Relaxed structures: Fm-3m LiF(100) on Pm-3m KMnF3(100)

4 cells of LiF(100) on 1 of KMnF3(100), with [01-1] along [011]; the film is strained by +4.7% and +4.7% in the plane and −2.6% along its normal. The learned potential PET-MAD placed the film on the substrate, for up to three pairs of terminations. DFT then relaxed up to 6 Å on each side of the interface, with the rest of the substrate held and the rest of the film rigid, and the same atoms of each slab alone.

The interface (66 F, 10 K, 36 Li and 10 Mn atoms), relaxed in r2SCAN+rVV10:
122
Lattice="5.8731 0 0 0 5.8731 0 0 0 50.4" pbc="T T F"
F 5.864 0.002 7.383
F 2.938 2.936 7.385
K 2.943 0.005 7.597
K 0 2.938 7.598
Mn 2.935 2.936 9.331
Mn 5.872 5.872 9.33
F 1.47 1.468 9.388
F 4.404 1.468 9.39
F 1.469 4.408 9.384
F 4.406 4.405 9.388
F 0.002 0 11.322
F 2.935 2.936 11.324
K 2.934 0.001 11.374
K 5.871 2.937 11.376
Mn 0 0 13.297
F 1.468 1.468 13.297
F 4.405 1.468 13.297
Mn 2.937 2.937 13.297
F 1.468 4.405 13.297
F 4.405 4.405 13.297
F 0 0 15.374
K 2.937 0 15.374
K 0 2.937 15.374
F 2.937 2.937 15.374
Mn 0 0 17.45
F 1.468 1.468 17.45
F 4.405 1.468 17.45
Mn 2.937 2.937 17.45
F 1.468 4.405 17.45
F 4.405 4.405 17.45
F 0 0 19.527
K 2.937 0 19.527
K 0 2.937 19.527
F 2.937 2.937 19.527
F 1.474 1.458 21.555
F 4.41 1.471 21.561
Mn 2.935 2.933 21.552
F 1.46 4.395 21.559
F 4.397 4.407 21.564
Mn 5.872 5.869 21.552
F 2.928 2.926 23.581
K 5.871 2.928 23.639
F 0.004 5.87 23.581
K 2.932 5.866 23.639
F 1.465 1.458 25.642
F 4.401 1.459 25.638
Mn 2.932 2.927 25.592
F 1.46 4.393 25.64
F 4.399 4.395 25.636
Mn 5.868 5.863 25.592
Li 1.465 1.454 27.681
Li 4.401 1.46 27.681
F 2.93 2.926 27.693
F 5.866 2.925 27.729
Li 1.456 4.388 27.681
Li 4.394 4.399 27.681
F 2.931 5.861 27.729
F 5.866 5.862 27.693
F 1.462 1.456 29.611
F 4.398 1.457 29.612
Li 2.929 2.925 29.641
Li 5.865 2.925 29.599
F 1.461 4.393 29.611
F 4.398 4.394 29.612
Li 2.929 5.861 29.599
Li 5.866 5.861 29.641
Li 1.461 1.456 31.537
Li 4.398 1.456 31.538
F 2.929 2.925 31.542
F 5.866 2.925 31.538
Li 1.461 4.393 31.537
Li 4.397 4.393 31.538
F 2.929 5.861 31.538
F 5.866 5.861 31.542
F 1.461 1.456 33.474
F 4.398 1.456 33.474
Li 2.929 2.924 33.474
Li 5.866 2.924 33.474
F 1.461 4.393 33.474
F 4.398 4.393 33.474
Li 2.929 5.861 33.474
Li 5.866 5.861 33.474
Li 1.461 1.456 35.405
Li 4.398 1.456 35.405
F 2.929 2.924 35.405
F 5.866 2.924 35.405
Li 1.461 4.393 35.405
Li 4.398 4.393 35.405
F 2.929 5.861 35.405
F 5.866 5.861 35.405
F 1.461 1.456 37.337
F 4.398 1.456 37.337
Li 2.929 2.924 37.337
Li 5.866 2.924 37.337
F 1.461 4.393 37.337
F 4.398 4.393 37.337
Li 2.929 5.861 37.337
Li 5.866 5.861 37.337
Li 1.461 1.456 39.268
Li 4.398 1.456 39.268
F 2.929 2.924 39.268
F 5.866 2.924 39.268
Li 1.461 4.393 39.268
Li 4.398 4.393 39.268
F 2.929 5.861 39.268
F 5.866 5.861 39.268
F 1.461 1.453 41.204
F 4.397 1.453 41.204
Li 0.004 2.931 41.215
Li 2.941 2.931 41.215
F 1.461 4.39 41.204
F 4.397 4.39 41.204
Li 0.004 5.868 41.215
Li 2.941 5.868 41.215
Li 1.463 1.456 43.104
Li 4.399 1.456 43.104
Li 1.463 4.393 43.104
Li 4.399 4.393 43.104
F 2.933 2.923 43.181
F 5.87 2.923 43.181
F 2.933 5.859 43.181
F 5.87 5.859 43.181

The strained slab of Fm-3m LiF(100) alone (36 F and 36 Li atoms), relaxed in r2SCAN+rVV10:
72
Lattice="5.8731 0 0 0 5.8731 0 0 0 28.8" pbc="T T F"
F 2.933 2.925 6.638
F 5.871 2.922 6.638
F 2.935 5.862 6.639
F 5.87 5.858 6.638
Li 1.459 1.451 6.698
Li 4.396 1.459 6.697
Li 1.452 4.385 6.698
Li 4.39 4.396 6.698
F 1.465 1.456 8.6
F 4.402 1.455 8.6
Li 2.923 2.925 8.587
Li 5.863 2.922 8.587
F 1.464 4.391 8.6
F 4.401 4.393 8.6
Li 2.927 5.861 8.585
Li 5.86 5.859 8.587
Li 1.457 1.45 10.535
Li 4.394 1.455 10.535
F 2.933 2.925 10.533
F 5.868 2.925 10.534
Li 1.456 4.391 10.535
Li 4.392 4.388 10.534
F 2.932 5.862 10.533
F 5.87 5.862 10.533
F 1.462 1.457 12.471
F 4.398 1.457 12.471
Li 2.93 2.925 12.471
Li 5.867 2.925 12.471
F 1.462 4.393 12.471
F 4.398 4.393 12.471
Li 2.93 5.862 12.471
Li 5.867 5.862 12.471
Li 1.462 1.457 14.403
Li 4.398 1.457 14.403
F 2.93 2.925 14.403
F 5.867 2.925 14.403
Li 1.462 4.393 14.403
Li 4.398 4.393 14.403
F 2.93 5.862 14.403
F 5.867 5.862 14.403
F 1.462 1.457 16.334
F 4.398 1.457 16.334
Li 2.93 2.925 16.334
Li 5.867 2.925 16.334
F 1.462 4.393 16.334
F 4.398 4.393 16.334
Li 2.93 5.862 16.334
Li 5.867 5.862 16.334
Li 1.462 1.457 18.265
Li 4.398 1.457 18.265
F 2.93 2.925 18.265
F 5.867 2.925 18.265
Li 1.462 4.393 18.265
Li 4.398 4.393 18.265
F 2.93 5.862 18.265
F 5.867 5.862 18.265
F 1.461 1.454 20.201
F 4.398 1.454 20.201
Li 0.005 2.932 20.212
Li 2.942 2.932 20.212
F 1.461 4.391 20.201
F 4.398 4.391 20.201
Li 0.005 5.868 20.212
Li 2.942 5.868 20.212
Li 1.464 1.457 22.101
Li 4.4 1.457 22.101
Li 1.464 4.393 22.101
Li 4.4 4.393 22.101
F 2.934 2.923 22.178
F 5.87 2.923 22.178
F 2.934 5.86 22.178
F 5.87 5.86 22.178

The interface (66 F, 10 K, 36 Li and 10 Mn atoms), relaxed in r2SCAN+rVV10:
122
Lattice="5.8731 0 0 0 5.8731 0 0 0 50.4" pbc="T T F"
Mn 5.871 0.001 7.317
F 1.468 1.473 7.266
F 4.406 1.469 7.264
Mn 2.934 2.937 7.317
F 1.464 4.411 7.265
F 4.401 4.406 7.265
K 2.941 0.003 9.205
K 0 2.944 9.208
F 5.87 0 9.276
F 2.935 2.936 9.276
F 1.467 1.47 11.247
F 4.403 1.468 11.247
F 1.468 4.409 11.246
F 4.407 4.403 11.247
Mn 5.872 -0.001 11.25
Mn 2.934 2.935 11.25
F 0 0 13.218
K 2.937 0 13.218
K 0 2.937 13.218
F 2.937 2.937 13.218
Mn 0 0 15.294
F 1.468 1.468 15.294
F 4.405 1.468 15.294
Mn 2.937 2.937 15.294
F 1.468 4.405 15.294
F 4.405 4.405 15.294
F 0 0 17.371
K 2.937 0 17.371
K 0 2.937 17.371
F 2.937 2.937 17.371
Mn 0 0 19.447
F 1.468 1.468 19.447
F 4.405 1.468 19.447
Mn 2.937 2.937 19.447
F 1.468 4.405 19.447
F 4.405 4.405 19.447
K 0.002 2.936 21.434
K 2.938 5.872 21.434
F 2.94 2.938 21.485
F 0.004 5.872 21.485
F 1.474 1.464 23.455
F 4.404 1.461 23.456
Mn 2.941 2.933 23.534
F 1.467 4.396 23.458
F 4.411 4.402 23.457
Mn 0.003 5.87 23.534
K 5.868 2.913 25.287
K 2.923 5.851 25.287
F 0.03 0.029 25.569
F 2.966 2.961 25.569
Li 0.056 0.048 27.47
Li 2.971 2.985 27.47
F 1.537 1.495 27.644
F 4.468 1.529 27.647
F 1.503 4.437 27.643
F 4.445 4.46 27.647
Li 3.016 0.091 27.902
Li 0.038 3.026 27.902
F 0.052 0.049 29.589
Li 1.517 1.517 29.601
Li 4.467 1.526 29.608
F 2.988 2.985 29.589
Li 1.525 4.457 29.601
Li 4.448 4.46 29.607
F 2.992 0.048 29.669
F 0.052 2.985 29.67
Li 0.053 0.049 31.528
F 1.521 1.517 31.545
F 4.458 1.518 31.546
Li 2.988 2.985 31.528
F 1.522 4.455 31.545
F 4.457 4.454 31.546
Li 2.989 0.051 31.569
Li 0.054 2.989 31.569
F 0.053 0.05 33.483
F 2.99 0.05 33.483
Li 1.521 1.518 33.483
Li 4.458 1.518 33.483
F 0.053 2.986 33.483
F 2.99 2.986 33.483
Li 1.521 4.455 33.483
Li 4.458 4.455 33.483
Li 0.053 0.05 35.414
Li 2.99 0.05 35.414
F 1.521 1.518 35.414
F 4.458 1.518 35.414
Li 0.053 2.986 35.414
Li 2.99 2.986 35.414
F 1.521 4.455 35.414
F 4.458 4.455 35.414
F 0.053 0.05 37.346
F 2.99 0.05 37.346
Li 1.521 1.518 37.346
Li 4.458 1.518 37.346
F 0.053 2.986 37.346
F 2.99 2.986 37.346
Li 1.521 4.455 37.346
Li 4.458 4.455 37.346
Li 0.053 0.05 39.277
Li 2.99 0.05 39.277
F 1.521 1.518 39.277
F 4.458 1.518 39.277
Li 0.053 2.986 39.277
Li 2.99 2.986 39.277
F 1.521 4.455 39.277
F 4.458 4.455 39.277
F 0.053 0.047 41.212
F 2.989 0.047 41.212
Li 1.533 1.525 41.224
Li 4.469 1.525 41.224
F 0.053 2.983 41.212
F 2.989 2.983 41.212
Li 1.533 4.461 41.224
Li 4.469 4.461 41.224
Li 0.055 0.05 43.113
Li 2.991 0.05 43.113
Li 0.055 2.986 43.113
Li 2.991 2.986 43.113
F 1.525 1.516 43.19
F 4.462 1.516 43.19
F 1.525 4.453 43.19
F 4.462 4.453 43.19
